CaMg2Al2Se6 (P1)

This crystal was derived from Mg3Al2Se6 (R3; itself a constructed crystal) by replacing 33.3% of the Mg by Ca in an ordered pattern.

Our DFT code relaxed the cell in HSE06, with our DFT code's soft PAW datasets, plane waves to 420 eV, Gaussian smearing of 0.02 eV, and energies, forces and stresses corrected to twice the k-points along each axis by r2SCAN's change. A copy was also relaxed with r2SCAN (our DFT code) and the machine-learned potential PET-OMat-S.

Computing times, on virtual CPUs of a shared AMD EPYC server
Method | k-points | One run
HSE06 (our DFT code) | 3×3×3 | 73 s on 2 CPUs
r2SCAN (our DFT code) | 4×4×4 | 2 min on 1 CPU
rSCAN (VASP) | 4×4×4 | not given
B3PW91 (VASP) | 2×2×2 | not given
PET-OMat-S | n/a | under 1 s on 1 CPU
One run is the wall time to compute the 11-atom cell from scratch, at fixed geometry with those k-points, plus any analysis of its bands, orbitals and charges, which differs between methods. Semilocal runs correct the energies, forces and stresses of HSE06 (our DFT code) and B3PW91 (VASP) for a coarse k-mesh, and a single run's time leaves them out.

The crystal is triclinic, P1 (No. 1), with a = 7.440 Å, b = 7.470 Å, c = 7.665 Å, α = 62.0°, β = 89.9°, γ = 60.1°. Its sites are Ca (0.332, 0.642, 0.079); Mg (0.675, 0.019, 0.973), (0.984, 0.310, 0.001); Al (0.854, 0.338, 0.481), (0.499, 0.996, 0.475); Se (0.736, 0.596, 0.114), (0.361, 0.231, 0.104), (0.999, 0.930, 0.175), (0.220, 0.984, 0.630), (0.590, 0.225, 0.567), (0.818, 0.592, 0.606).

Property | Method and value
Band gap (eV) | HSE06 gives 2.87, r2SCAN gives 2.48
Formation energy (eV/atom) | HSE06 gives −1.290, r2SCAN gives −1.331, PET-OMat-S gives −1.134
Volume per atom (Å³) | HSE06 gives 28.25, r2SCAN gives 28.12, PET-OMat-S gives 28.79
Bulk modulus (GPa) | PET-OMat-S gives 30

In HSE06 the gap is nearly direct. Local-orbital BLYP in the program SIESTA disagrees on the band gap, giving 1.74 eV.

At 0 K, HSE06 finds no imaginary vibration at the zone centre.